Relaxed point defects in CdZn2Sn3N6 (Pna21)

Each is one defect in a periodic cell, named by the atoms that it adds and removes. Nearby atoms may have rearranged, and its site needn't be the most stable one. Unless it was free, the lattice is the bulk crystal's, which may come from another functional.

N in place of one Sn atom (Cd8N49Sn23Zn16, charge -3), loosely relaxed in r2SCAN+rVV10:
96
Lattice="0 6.8504 -5.5429 0 6.8504 5.5429 17.7362 0 0" pbc="T T T"
N 12.362 4.365 -3.503
N 3.496 5.895 -3.539
N 9.384 5.994 -3.496
N 12.417 7.589 -3.476
N 0.314 7.742 -3.463
N 15.25 9.431 -3.448
N 6.399 4.276 -3.292
N 15.279 5.981 -3.267
Sn 2.451 4.293 -2.761
Sn 8.384 4.313 -2.763
Sn 11.327 5.99 -2.778
Sn 17.268 5.969 -2.756
Cd 2.485 7.738 -2.77
Zn 8.382 7.671 -2.803
Zn 14.326 7.717 -2.764
Cd 11.302 9.409 -2.795
Zn 17.207 9.452 -2.763
Sn 14.261 4.263 -2.749
Sn 5.385 5.99 -2.721
Zn 5.437 9.456 -2.72
N 6.411 7.727 -2.65
N 5.528 1.905 -0.888
N 14.243 0.965 -0.735
N 17.228 2.614 -0.702
N 14.196 4.183 -0.689
N 2.428 4.306 -0.691
N 8.506 4.257 -0.702
N 11.374 5.985 -0.701
N 17.427 5.994 -0.692
N 8.524 7.654 -0.697
N 14.244 7.814 -0.733
N 5.387 9.497 -0.656
N 17.247 9.458 -0.701
N 14.225 11.024 -0.689
N 8.553 11.143 -0.734
N 2.494 11.162 -0.682
N 11.422 12.809 -0.677
N 5.29 5.91 -0.63
N 2.473 0.916 -0.483
N 11.327 2.581 -0.472
N 2.489 7.758 -0.507
N 11.348 9.417 -0.527
Sn 6.439 7.689 -0.366
N 5.688 0.763 -0.232
Sn 9.271 2.418 -0.056
Sn 12.321 0.846 0.001
Sn 0.483 0.921 0.017
Sn 3.54 2.639 -0.031
Sn 15.271 2.581 0.011
Cd 6.35 4.035 -0.003
Zn 0.515 4.271 0.019
Zn 12.269 4.285 0.017
Zn 3.393 5.988 0.004
Zn 9.401 5.965 -0.006
Cd 15.283 5.994 0.02
Sn 12.326 7.688 0.006
Sn 0.503 7.759 0.006
Sn 9.354 9.39 0.001
Sn 15.292 9.422 0.012
Sn 3.496 9.481 0.045
Zn 0.537 11.13 -0.003
Zn 12.309 11.121 0.012
Cd 6.412 11.378 -0.018
Zn 3.359 12.876 0.001
Zn 9.381 12.882 -0.037
Cd 15.285 12.85 0.019
N 6.472 7.712 1.794
N 9.175 2.538 2.023
N 3.554 2.692 2.045
N 12.363 4.391 2.044
N 3.465 5.922 2.033
N 9.391 5.966 2.028
N 9.203 9.431 2.046
N 0.503 4.264 2.08
N 12.401 7.59 2.069
N 0.308 7.745 2.067
N 15.248 9.424 2.095
N 3.548 9.545 2.112
N 0.491 11.111 2.057
N 6.386 4.329 2.269
N 15.28 5.985 2.276
Sn 5.437 6.141 2.595
Zn 5.534 9.304 2.603
Sn 8.383 4.297 2.746
Zn 8.329 7.684 2.737
Sn 2.479 4.284 2.773
Sn 14.259 4.268 2.795
Sn 11.307 5.996 2.796
Sn 17.268 5.973 2.784
Cd 2.454 7.739 2.809
Zn 14.315 7.714 2.78
Cd 11.309 9.398 2.82
Zn 17.202 9.451 2.777
N 5.359 6.439 4.722
N 8.57 7.588 4.677
N 17.434 5.996 4.845

N in place of one Sn atom (Cd8N49Sn23Zn16, charge +2, atomic moments summing to 0.7 μB), loosely relaxed in r2SCAN+rVV10:
96
Lattice="0 6.8504 -5.5429 0 6.8504 5.5429 17.7362 0 0" pbc="T T T"
N 0.604 7.391 -4.133
N 12.356 4.412 -3.517
N 3.484 5.838 -3.513
N 9.355 6.014 -3.48
N 12.431 7.615 -3.473
N 6.365 7.673 -3.459
N 9.177 9.387 -3.478
N 6.392 4.255 -3.269
N 15.293 6.028 -3.317
Sn 17.273 5.933 -2.91
Sn 8.389 4.302 -2.762
Sn 14.246 4.316 -2.756
Sn 11.313 6.027 -2.775
Cd 2.476 7.662 -2.772
Zn 8.332 7.68 -2.774
Zn 14.325 7.747 -2.751
Zn 5.47 9.385 -2.771
Cd 11.327 9.431 -2.771
Sn 2.468 4.224 -2.748
Sn 5.402 5.983 -2.75
Zn 17.083 9.786 -2.719
N 17.446 6.079 -0.852
N 17.113 2.934 -0.811
N 14.264 0.999 -0.745
N 5.206 2.365 -0.735
N 2.435 4.214 -0.668
N 14.186 4.248 -0.687
N 8.502 4.289 -0.695
N 11.34 6.019 -0.694
N 5.3 6.075 -0.694
N 8.37 7.673 -0.709
N 14.263 7.836 -0.727
N 5.386 9.285 -0.741
N 17.227 9.518 -0.737
N 2.492 11.05 -0.687
N 14.237 11.105 -0.698
N 8.55 11.156 -0.713
N 11.32 2.572 -0.513
N 2.448 7.684 -0.548
N 11.339 9.428 -0.511
N 2.045 0.641 -0.445
Sn 6.374 0.821 0.007
Sn 12.338 0.859 0.012
Sn 9.329 2.529 0.004
Sn 15.24 2.625 0.015
Cd 6.332 4.208 -0.013
Zn 12.252 4.315 -0.004
Zn 0.501 4.364 -0.014
Zn 3.402 5.94 0.013
Zn 9.382 6.002 -0.004
Cd 15.323 6.031 0.026
Sn 6.423 7.663 0.005
Sn 12.336 7.7 0.007
Sn 0.475 7.799 -0.044
Sn 3.502 9.367 0.022
Sn 9.346 9.387 0.001
Sn 15.249 9.472 0.015
Zn 0.61 11.048 0.038
Cd 6.416 11.118 0.01
Zn 12.273 11.171 -0.001
Zn 3.452 12.679 0.03
Zn 9.389 12.867 -0.003
Cd 15.32 12.921 -0.003
N 0.861 0.242 0.143
Sn 3.311 2.48 0.05
N 12.374 4.413 2.025
N 3.47 5.882 2.045
N 0.32 7.833 2.014
N 0.53 11.078 2.04
N 3.511 2.628 2.078
N 15.275 2.613 2.095
N 0.513 4.376 2.092
N 9.361 6.016 2.062
N 12.433 7.604 2.067
N 6.373 7.681 2.086
N 9.178 9.387 2.062
N 3.516 9.458 2.09
N 15.252 9.482 2.085
N 6.392 4.267 2.249
N 15.376 6.034 2.346
Sn 2.481 4.252 2.783
Sn 8.385 4.307 2.767
Sn 14.259 4.332 2.787
Sn 5.397 5.991 2.769
Sn 11.315 6.025 2.772
Sn 17.358 6.121 2.848
Cd 2.426 7.676 2.805
Zn 8.331 7.681 2.771
Zn 14.327 7.767 2.769
Zn 5.445 9.376 2.785
Cd 11.329 9.426 2.769
Zn 17.188 9.466 2.78
N 5.279 6.078 4.831
N 8.328 7.68 4.838
N 11.351 6.026 4.852
N 0.019 6.222 5.017

N in place of one Sn atom (Cd8N49Sn23Zn16, charge -2, atomic moments summing to 0.7 μB), loosely relaxed in r2SCAN+rVV10:
96
Lattice="0 6.8504 -5.5429 0 6.8504 5.5429 17.7362 0 0" pbc="T T T"
N 12.367 4.369 -3.511
N 3.493 5.892 -3.534
N 9.386 5.998 -3.5
N 12.426 7.59 -3.478
N 0.321 7.736 -3.458
N 15.26 9.432 -3.45
N 6.399 4.28 -3.295
N 15.288 5.98 -3.267
Sn 2.462 4.283 -2.764
Sn 8.389 4.315 -2.768
Sn 14.259 4.264 -2.754
Sn 11.328 5.993 -2.783
Sn 17.269 5.964 -2.752
Cd 2.493 7.731 -2.764
Zn 8.387 7.673 -2.802
Zn 14.327 7.718 -2.766
Cd 11.302 9.409 -2.797
Zn 17.208 9.448 -2.759
Sn 5.393 5.994 -2.725
Zn 5.466 9.464 -2.726
N 6.415 7.73 -2.649
N 5.412 1.955 -0.873
N 14.25 0.965 -0.737
N 17.231 2.608 -0.695
N 14.202 4.183 -0.695
N 2.46 4.277 -0.689
N 8.52 4.259 -0.707
N 11.382 5.986 -0.705
N 17.442 5.982 -0.691
N 8.529 7.656 -0.699
N 14.254 7.812 -0.734
N 17.248 9.449 -0.694
N 5.393 9.504 -0.662
N 14.224 11.022 -0.696
N 2.491 11.148 -0.684
N 8.554 11.147 -0.735
N 11.413 12.82 -0.683
N 17.428 12.832 -0.695
N 5.29 5.912 -0.631
N 2.443 0.887 -0.487
N 11.329 2.578 -0.481
N 2.485 7.75 -0.507
N 11.353 9.418 -0.531
Sn 6.447 7.692 -0.363
N 5.6 0.802 -0.21
Sn 9.273 2.417 -0.058
Sn 12.323 0.848 0
Sn 0.465 0.905 0.023
Sn 3.501 2.595 -0.012
Sn 15.268 2.582 0.011
Cd 6.378 4.057 -0.005
Zn 0.527 4.262 0.022
Zn 12.266 4.285 0.011
Zn 3.402 5.986 0.007
Zn 9.407 5.97 -0.007
Cd 15.282 5.992 0.018
Sn 12.33 7.689 0.003
Sn 0.503 7.752 0.012
Sn 9.358 9.393 0
Sn 15.287 9.424 0.012
Sn 3.506 9.472 0.038
Zn 0.536 11.12 0.004
Zn 12.298 11.127 0.003
Cd 6.419 11.393 -0.02
Cd 15.272 12.846 0.019
Zn 3.356 12.86 0.007
Zn 9.37 12.894 -0.043
N 6.467 7.724 1.799
N 9.177 2.54 2.021
N 3.567 2.69 2.046
N 12.367 4.391 2.038
N 3.471 5.918 2.034
N 9.392 5.977 2.029
N 9.204 9.429 2.046
N 0.515 4.257 2.085
N 12.414 7.591 2.065
N 0.311 7.738 2.071
N 15.258 9.428 2.093
N 3.545 9.534 2.101
N 0.499 11.108 2.069
N 6.39 4.342 2.266
N 15.289 5.98 2.273
Sn 5.444 6.152 2.605
Zn 5.536 9.316 2.606
Sn 8.393 4.301 2.745
Zn 8.33 7.689 2.744
Sn 2.491 4.285 2.775
Sn 14.257 4.267 2.788
Sn 11.311 6 2.789
Sn 17.271 5.965 2.786
Cd 2.46 7.731 2.804
Zn 14.32 7.714 2.776
Cd 11.311 9.399 2.811
Zn 17.202 9.446 2.781
N 5.337 6.47 4.729
N 8.516 7.598 4.695

Cd in place of one N atom (Cd9N47Sn24Zn16, charge +1), loosely relaxed in r2SCAN+rVV10:
96
Lattice="0 6.8504 -5.5429 0 6.8504 5.5429 17.7362 0 0" pbc="T T T"
N 3.556 5.887 -3.521
N 9.474 5.943 -3.466
N 12.428 7.546 -3.468
N 0.303 7.727 -3.494
N 15.242 9.389 -3.47
N 9.05 9.286 -3.442
N 6.429 4.334 -3.286
N 15.275 5.945 -3.294
Cd 6.851 8.258 -3.346
Sn 14.311 4.206 -2.765
Sn 2.451 4.305 -2.798
Sn 11.457 5.885 -2.773
Sn 17.258 5.96 -2.784
Cd 2.466 7.704 -2.83
Zn 14.349 7.68 -2.771
Cd 11.363 9.365 -2.774
Zn 17.189 9.427 -2.784
Sn 8.388 4.297 -2.73
Sn 5.422 6.036 -2.62
Zn 5.095 9.917 -2.535
Zn 9.054 7.525 -2.395
N 5.265 2.582 -0.974
N 17.219 2.585 -0.728
N 14.18 4.133 -0.711
N 2.418 4.296 -0.72
N 8.562 4.252 -0.67
N 11.374 5.959 -0.697
N 17.396 5.973 -0.728
N 14.245 7.785 -0.749
N 5.365 9.377 -0.684
N 17.231 9.446 -0.725
N 14.202 10.992 -0.718
N 8.543 11.143 -0.671
N 2.465 11.154 -0.708
N 11.367 12.803 -0.668
N 2.426 7.722 -0.577
N 2.449 0.887 -0.493
N 5.27 6.049 -0.532
N 8.448 7.663 -0.544
N 11.329 9.369 -0.53
N 11.319 2.51 -0.436
Sn 6.365 0.951 -0.325
Sn 12.363 0.79 0.019
Sn 0.462 0.89 -0.007
Sn 9.321 2.444 -0.013
Sn 15.274 2.545 -0.002
Sn 3.449 2.634 -0.05
Cd 6.398 4.22 -0.006
Zn 12.285 4.246 0.015
Zn 0.481 4.259 -0.031
Zn 3.32 5.992 -0.009
Cd 15.263 5.951 -0.011
Sn 0.454 7.734 -0.023
Sn 6.404 7.694 -0.048
Sn 12.351 7.655 0.012
Sn 3.397 9.436 -0.011
Sn 15.283 9.399 -0.011
Zn 0.505 11.118 -0.012
Zn 12.309 11.09 -0.015
Cd 6.384 11.278 0.038
Cd 15.279 12.803 -0.002
Zn 3.433 12.86 -0.014
Zn 9.407 12.868 -0.015
Zn 9.458 5.907 0.056
Sn 9.382 9.427 0.083
N 3.46 2.742 2.029
N 0.423 4.258 2.035
N 12.345 4.336 2.039
N 3.4 5.915 2.006
N 0.292 7.721 2.036
N 6.409 7.743 2.026
N 3.473 9.533 2.016
N 0.491 11.108 2.044
N 12.412 11.119 2.009
N 9.403 5.94 2.071
N 12.407 7.557 2.069
N 9.227 9.412 2.113
N 15.271 9.376 2.066
N 15.242 5.954 2.24
N 6.415 4.322 2.253
Sn 5.337 6.08 2.633
Zn 5.404 9.48 2.599
Zn 8.388 7.656 2.669
Sn 14.266 4.225 2.77
Sn 2.344 4.326 2.76
Sn 8.391 4.31 2.825
Sn 11.349 5.962 2.8
Sn 17.215 5.973 2.757
Cd 2.416 7.747 2.799
Zn 14.33 7.688 2.763
Cd 11.359 9.354 2.849
Zn 17.215 9.435 2.753
N 5.286 6.132 4.681
N 8.435 7.621 4.683
N 17.418 5.976 4.811
N 14.25 7.779 4.787

Cd in place of one N atom (Cd9N47Sn24Zn16, charge +3), loosely relaxed in r2SCAN+rVV10:
96
Lattice="0 6.8504 -5.5429 0 6.8504 5.5429 17.7362 0 0" pbc="T T T"
N 3.479 5.895 -3.545
N 12.416 7.553 -3.48
N 0.291 7.725 -3.516
N 9.489 5.944 -3.45
N 9.014 9.318 -3.442
N 15.266 5.946 -3.316
Cd 6.948 8.324 -3.267
N 6.43 4.33 -3.237
Sn 14.323 4.198 -2.786
Sn 2.415 4.279 -2.791
Sn 11.494 5.874 -2.772
Sn 17.243 5.959 -2.802
Cd 2.407 7.717 -2.799
Zn 14.354 7.684 -2.79
Cd 11.428 9.383 -2.76
Zn 17.177 9.423 -2.798
Sn 8.415 4.312 -2.707
Sn 5.335 5.996 -2.742
Zn 5.068 9.903 -2.54
Zn 9.191 7.55 -2.395
N 5.343 2.514 -0.784
N 14.243 7.786 -0.772
N 17.229 2.591 -0.745
N 14.183 4.136 -0.733
N 2.458 4.295 -0.719
N 11.359 5.973 -0.699
N 17.414 5.968 -0.749
N 5.301 6.129 -0.681
N 5.369 9.346 -0.697
N 17.23 9.443 -0.743
N 14.193 10.994 -0.742
N 2.461 11.131 -0.714
N 8.538 11.158 -0.65
N 11.358 12.818 -0.679
N 8.554 4.281 -0.649
N 2.432 7.728 -0.553
N 8.402 7.691 -0.603
N 2.45 0.88 -0.525
N 11.326 2.517 -0.454
N 11.312 9.368 -0.533
Sn 6.359 0.821 -0.361
Sn 12.377 0.794 0.006
Sn 0.449 0.888 -0.028
Sn 9.358 2.502 0.01
Sn 3.417 2.611 -0.02
Sn 15.28 2.551 -0.019
Zn 0.478 4.26 -0.04
Cd 6.406 4.307 -0.016
Zn 12.305 4.26 -0.001
Zn 3.327 6.005 -0.036
Cd 15.27 5.954 -0.037
Sn 0.441 7.734 -0.03
Sn 6.406 7.712 0.021
Sn 12.365 7.66 0.007
Sn 3.398 9.435 0.013
Sn 15.278 9.403 -0.032
Zn 0.48 11.11 -0.024
Zn 12.315 11.1 -0.033
Zn 3.346 12.84 -0.026
Zn 9.448 12.85 0.026
Cd 15.278 12.801 -0.022
Zn 9.462 5.942 0.066
Sn 9.38 9.431 0.094
Cd 6.402 11.186 0.068
N 3.443 2.726 2.042
N 0.418 4.256 2.018
N 12.339 4.351 2.018
N 3.422 5.893 1.98
N 0.301 7.719 2.027
N 15.274 9.37 2.043
N 0.484 11.1 2.03
N 12.417 11.112 1.988
N 15.237 2.541 2.054
N 9.387 5.994 2.095
N 12.41 7.571 2.06
N 6.393 7.714 2.098
N 9.19 9.399 2.133
N 3.53 9.541 2.056
N 15.241 5.962 2.213
N 6.415 4.303 2.25
Sn 14.273 4.234 2.748
Sn 5.317 6.032 2.669
Sn 17.209 5.974 2.743
Zn 8.385 7.663 2.732
Zn 14.339 7.69 2.75
Zn 17.204 9.425 2.74
Zn 5.413 9.457 2.708
Sn 2.322 4.318 2.755
Sn 8.4 4.351 2.846
Sn 11.366 5.978 2.791
Cd 2.408 7.736 2.769
Cd 11.369 9.359 2.83
N 5.26 6.046 4.739
N 17.423 5.969 4.794
N 8.383 7.64 4.83
N 14.254 7.782 4.771

Cd in place of one N atom (Cd9N47Sn24Zn16, charge -1), loosely relaxed in r2SCAN+rVV10:
96
Lattice="0 6.8504 -5.5429 0 6.8504 5.5429 17.7362 0 0" pbc="T T T"
N 3.546 5.883 -3.529
N 9.484 5.921 -3.488
N 12.445 7.532 -3.472
N 0.309 7.721 -3.479
N 9.089 9.267 -3.472
N 15.255 9.38 -3.464
N 6.433 4.312 -3.294
N 15.282 5.937 -3.283
Cd 6.832 8.276 -3.308
Sn 14.314 4.198 -2.759
Sn 2.448 4.306 -2.786
Sn 11.453 5.878 -2.778
Sn 17.262 5.953 -2.772
Cd 2.484 7.709 -2.82
Zn 14.35 7.676 -2.767
Cd 11.346 9.35 -2.783
Zn 17.196 9.425 -2.774
Sn 8.401 4.272 -2.75
Sn 5.432 6.025 -2.659
Zn 5.121 9.932 -2.521
Zn 9.042 7.51 -2.421
N 5.288 2.544 -0.967
N 17.23 2.583 -0.718
N 14.193 4.126 -0.703
N 8.58 4.236 -0.69
N 2.425 4.291 -0.709
N 11.394 5.936 -0.699
N 17.4 5.968 -0.715
N 14.253 7.776 -0.745
N 5.325 9.396 -0.658
N 17.229 9.439 -0.716
N 14.213 10.989 -0.714
N 8.554 11.123 -0.681
N 2.443 11.155 -0.699
N 11.379 12.789 -0.672
N 5.266 6.046 -0.567
N 2.419 7.727 -0.567
N 2.457 0.888 -0.475
N 11.332 2.493 -0.466
N 8.489 7.622 -0.541
N 11.351 9.36 -0.529
Sn 6.365 0.89 -0.28
Sn 6.418 7.705 -0.11
Sn 12.365 0.778 0.013
Sn 0.473 0.888 0.006
Sn 9.325 2.422 -0.036
Sn 15.282 2.537 0.003
Sn 3.477 2.632 -0.043
Cd 6.414 4.218 -0.033
Zn 12.285 4.224 0.012
Zn 0.496 4.255 -0.019
Cd 15.264 5.944 0.002
Zn 3.33 5.995 -0.013
Sn 12.351 7.638 0.012
Sn 0.456 7.73 -0.009
Sn 3.384 9.444 0.015
Sn 15.28 9.391 -0.002
Zn 0.5 11.113 -0.004
Zn 12.31 11.078 -0.015
Cd 6.4 11.264 0.025
Zn 3.444 12.847 -0.023
Cd 15.28 12.799 0.01
Zn 9.405 12.856 -0.034
Zn 9.465 5.887 0.052
Sn 9.391 9.4 0.064
N 3.471 2.748 2.039
N 0.431 4.251 2.045
N 12.36 4.317 2.034
N 3.397 5.92 1.999
N 0.298 7.717 2.048
N 6.405 7.751 1.975
N 3.463 9.529 2.045
N 12.424 11.113 2.007
N 9.404 5.921 2.069
N 12.423 7.53 2.068
N 9.241 9.387 2.098
N 15.277 9.366 2.075
N 0.485 11.101 2.052
N 6.424 4.327 2.218
N 15.258 5.944 2.251
Sn 5.354 6.086 2.602
Zn 8.375 7.635 2.644
Zn 5.416 9.453 2.602
Sn 14.27 4.217 2.774
Sn 2.36 4.331 2.767
Sn 8.398 4.27 2.806
Sn 11.346 5.939 2.793
Sn 17.229 5.968 2.77
Cd 2.425 7.738 2.819
Zn 14.331 7.677 2.768
Cd 11.365 9.335 2.826
Zn 17.219 9.431 2.762
N 5.272 6.098 4.65
N 8.429 7.605 4.661
N 17.419 5.978 4.825
N 14.262 7.772 4.792

Cd in place of one N atom (Cd9N47Sn24Zn16, charge +2, atomic moments summing to 0.7 μB), loosely relaxed in r2SCAN+rVV10:
96
Lattice="0 6.8504 -5.5429 0 6.8504 5.5429 17.7362 0 0" pbc="T T T"
N 3.522 5.892 -3.534
N 9.481 5.943 -3.46
N 12.422 7.55 -3.474
N 0.297 7.726 -3.505
N 15.241 9.39 -3.479
N 9.031 9.298 -3.447
N 6.429 4.339 -3.259
N 15.272 5.946 -3.304
Cd 6.891 8.31 -3.32
Sn 14.319 4.203 -2.775
Sn 2.435 4.297 -2.795
Sn 11.473 5.882 -2.772
Sn 17.252 5.959 -2.793
Cd 2.437 7.709 -2.816
Zn 14.352 7.682 -2.78
Cd 11.387 9.373 -2.769
Zn 17.184 9.426 -2.79
Sn 8.402 4.302 -2.72
Sn 5.382 6.033 -2.684
Zn 5.07 9.912 -2.524
Zn 9.105 7.53 -2.396
N 5.3 2.547 -0.882
N 14.246 7.786 -0.76
N 17.225 2.587 -0.736
N 14.185 4.135 -0.721
N 2.437 4.297 -0.72
N 8.559 4.266 -0.661
N 11.368 5.965 -0.697
N 17.406 5.971 -0.738
N 5.362 9.362 -0.681
N 17.231 9.444 -0.734
N 14.198 10.994 -0.729
N 2.462 11.141 -0.711
N 8.539 11.147 -0.662
N 11.359 12.811 -0.672
N 5.285 6.09 -0.606
N 2.429 7.727 -0.566
N 8.427 7.672 -0.568
N 2.449 0.882 -0.509
N 11.323 9.37 -0.532
N 11.327 2.514 -0.447
Sn 6.363 0.88 -0.346
Sn 12.372 0.791 0.012
Sn 0.456 0.888 -0.017
Sn 9.343 2.473 -0.007
Sn 15.279 2.548 -0.01
Sn 3.429 2.622 -0.035
Zn 0.481 4.26 -0.036
Cd 6.402 4.263 -0.014
Zn 12.299 4.253 0.008
Zn 3.324 6 -0.024
Cd 15.268 5.953 -0.022
Sn 0.448 7.734 -0.025
Sn 6.407 7.704 -0.01
Sn 12.359 7.658 0.01
Sn 3.394 9.436 0.008
Sn 15.281 9.401 -0.02
Zn 0.491 11.114 -0.017
Zn 12.312 11.097 -0.023
Zn 3.391 12.848 -0.021
Cd 15.28 12.803 -0.012
Zn 9.421 12.859 0.003
Zn 9.463 5.923 0.063
Sn 9.383 9.427 0.086
Cd 6.392 11.232 0.055
N 3.449 2.734 2.035
N 0.42 4.258 2.026
N 12.342 4.342 2.03
N 3.411 5.903 1.99
N 0.298 7.72 2.032
N 3.503 9.537 2.043
N 0.49 11.105 2.037
N 12.416 11.119 1.999
N 9.395 5.964 2.085
N 12.41 7.564 2.065
N 6.398 7.726 2.065
N 9.209 9.403 2.121
N 15.274 9.373 2.056
N 15.242 5.957 2.228
N 6.412 4.302 2.251
Sn 5.325 6.052 2.65
Zn 8.387 7.657 2.695
Zn 17.211 9.431 2.747
Zn 5.411 9.472 2.657
Sn 14.269 4.229 2.76
Sn 2.332 4.323 2.758
Sn 8.394 4.325 2.834
Sn 11.359 5.97 2.796
Sn 17.213 5.975 2.75
Cd 2.413 7.739 2.784
Zn 14.335 7.689 2.757
Cd 11.366 9.358 2.838
N 5.272 6.085 4.706
N 8.412 7.631 4.745
N 17.421 5.972 4.802
N 14.254 7.78 4.78

Cd in place of one Sn atom (Cd9N48Sn23Zn16, charge -2), relaxed in r2SCAN+rVV10:
96
Lattice="0 6.8504 -5.5429 0 6.8504 5.5429 17.7362 0 0" pbc="T T T"
N 12.358 4.375 -3.508
N 3.473 5.881 -3.519
N 9.384 6.017 -3.485
N 12.428 7.59 -3.476
N 0.294 7.734 -3.471
N 15.246 9.432 -3.451
N 6.412 4.306 -3.32
N 15.282 5.974 -3.269
N 6.399 7.716 -3.297
Sn 2.467 4.266 -2.764
Sn 8.378 4.321 -2.78
Sn 14.255 4.263 -2.753
Sn 5.401 6.032 -2.777
Sn 11.323 6 -2.775
Sn 17.268 5.96 -2.755
Cd 2.48 7.72 -2.788
Zn 8.318 7.687 -2.789
Zn 14.331 7.712 -2.765
Zn 5.481 9.405 -2.779
Cd 11.317 9.406 -2.779
Zn 17.204 9.447 -2.762
N 5.325 2.542 -0.841
N 14.258 0.961 -0.734
N 17.219 2.601 -0.698
N 14.196 4.181 -0.695
N 2.437 4.267 -0.69
N 8.582 4.301 -0.724
N 11.372 6.005 -0.696
N 17.415 5.983 -0.695
N 5.299 6.081 -0.704
N 8.389 7.671 -0.699
N 14.25 7.809 -0.735
N 5.387 9.333 -0.733
N 17.227 9.442 -0.696
N 14.199 11.015 -0.693
N 2.432 11.103 -0.706
N 8.584 11.155 -0.739
N 11.408 12.832 -0.688
N 17.413 12.829 -0.695
N 2.433 0.88 -0.503
N 11.359 2.575 -0.498
N 2.454 7.728 -0.532
N 11.33 9.399 -0.517
Cd 6.464 0.83 0.011
Sn 12.341 0.844 0.004
Sn 0.472 0.901 0.013
Sn 9.337 2.501 -0.027
Sn 3.513 2.59 -0.016
Sn 15.271 2.583 0.012
Cd 6.398 4.246 -0.02
Zn 0.533 4.263 0.006
Zn 12.271 4.297 0.007
Zn 3.401 5.973 -0.023
Zn 9.399 6.009 -0.015
Cd 15.279 5.988 0.021
Sn 0.491 7.746 0.01
Sn 6.4 7.682 -0.041
Sn 12.34 7.691 0.013
Sn 9.332 9.387 -0.011
Sn 15.281 9.422 0.012
Sn 3.485 9.45 -0.016
Zn 0.53 11.11 0.007
Zn 12.275 11.124 0.005
Cd 6.41 11.208 -0.029
Zn 3.397 12.829 -0.016
Cd 15.271 12.834 0.019
Zn 9.406 12.876 -0.019
N 9.198 2.548 2.046
N 12.361 4.391 2.036
N 3.461 5.895 1.992
N 9.386 6.006 2.037
N 6.387 7.694 2.04
N 9.187 9.414 2.04
N 3.517 9.524 2.035
N 3.542 2.684 2.055
N 0.487 4.254 2.072
N 12.419 7.596 2.073
N 0.303 7.734 2.07
N 15.247 9.428 2.091
N 0.49 11.104 2.073
N 6.41 4.304 2.23
N 15.282 5.977 2.276
Sn 8.382 4.312 2.745
Zn 5.465 9.407 2.746
Sn 2.468 4.278 2.761
Sn 14.254 4.267 2.791
Sn 5.381 6.023 2.781
Sn 11.314 6.004 2.782
Sn 17.269 5.963 2.787
Cd 2.483 7.715 2.789
Zn 8.33 7.689 2.767
Zn 14.328 7.713 2.781
Cd 11.302 9.403 2.792
Zn 17.205 9.446 2.779
N 8.561 7.646 4.746
N 5.205 6.014 4.781

Cd in place of one Sn atom (Cd9N48Sn23Zn16, charge -1, atomic moments summing to 0.8 μB), relaxed in r2SCAN+rVV10:
96
Lattice="0 6.8504 -5.5429 0 6.8504 5.5429 17.7362 0 0" pbc="T T T"
N 12.354 4.378 -3.511
N 3.477 5.884 -3.522
N 9.375 6.017 -3.483
N 12.425 7.591 -3.476
N 0.301 7.733 -3.473
N 6.406 4.301 -3.301
N 15.28 5.975 -3.274
N 6.392 7.728 -3.302
Sn 2.462 4.269 -2.775
Sn 8.386 4.319 -2.772
Sn 14.253 4.263 -2.759
Sn 5.398 6.036 -2.779
Sn 11.321 6.002 -2.775
Sn 17.264 5.96 -2.761
Cd 2.471 7.721 -2.786
Zn 8.322 7.686 -2.781
Zn 14.332 7.714 -2.768
Zn 5.475 9.416 -2.77
Cd 11.322 9.406 -2.775
Zn 17.202 9.445 -2.765
N 5.312 2.52 -0.838
N 14.26 0.96 -0.737
N 17.226 2.601 -0.702
N 14.197 4.181 -0.7
N 2.453 4.269 -0.696
N 8.566 4.293 -0.714
N 11.363 6.004 -0.695
N 17.426 5.978 -0.701
N 5.311 6.069 -0.706
N 8.383 7.669 -0.698
N 14.25 7.809 -0.738
N 5.392 9.348 -0.73
N 17.232 9.443 -0.7
N 14.195 11.017 -0.698
N 2.449 11.107 -0.704
N 8.568 11.156 -0.726
N 11.397 12.835 -0.69
N 17.419 12.824 -0.702
N 2.431 0.871 -0.509
N 11.36 2.573 -0.502
N 2.458 7.727 -0.53
N 11.325 9.401 -0.515
Cd 6.489 0.831 0.013
Sn 12.345 0.841 0.005
Sn 0.463 0.897 0.01
Sn 9.351 2.503 -0.016
Sn 3.472 2.581 -0.002
Sn 15.273 2.584 0.008
Cd 6.403 4.243 -0.002
Zn 0.532 4.261 0.002
Zn 12.276 4.298 0.005
Zn 3.4 5.98 -0.023
Zn 9.4 6.005 -0.012
Cd 15.28 5.988 0.015
Sn 0.487 7.745 0.006
Sn 6.404 7.687 -0.041
Sn 12.339 7.689 0.01
Sn 3.485 9.445 -0.01
Sn 9.332 9.385 -0.007
Sn 15.279 9.425 0.008
Zn 0.529 11.109 0.002
Zn 12.276 11.127 0.003
Cd 6.413 11.214 -0.015
Zn 3.388 12.829 -0.016
Cd 15.272 12.832 0.014
Zn 9.414 12.871 -0.014
N 12.357 4.389 2.033
N 3.465 5.893 1.994
N 9.38 6.007 2.042
N 6.389 7.697 2.045
N 9.18 9.409 2.047
N 3.53 9.526 2.045
N 9.191 2.543 2.053
N 15.249 2.581 2.088
N 3.548 2.684 2.058
N 0.492 4.253 2.068
N 12.419 7.596 2.071
N 0.305 7.733 2.066
N 15.249 9.429 2.087
N 0.493 11.104 2.068
N 6.414 4.306 2.242
N 15.28 5.977 2.269
Zn 5.468 9.401 2.733
Sn 2.464 4.276 2.759
Sn 8.394 4.311 2.756
Sn 14.254 4.265 2.787
Sn 5.379 6.023 2.759
Sn 11.318 6.004 2.779
Sn 17.264 5.961 2.781
Cd 2.47 7.715 2.78
Zn 8.339 7.686 2.77
Zn 14.331 7.714 2.777
Cd 11.31 9.404 2.788
Zn 17.202 9.444 2.776
N 5.208 6.052 4.78
N 8.551 7.648 4.758
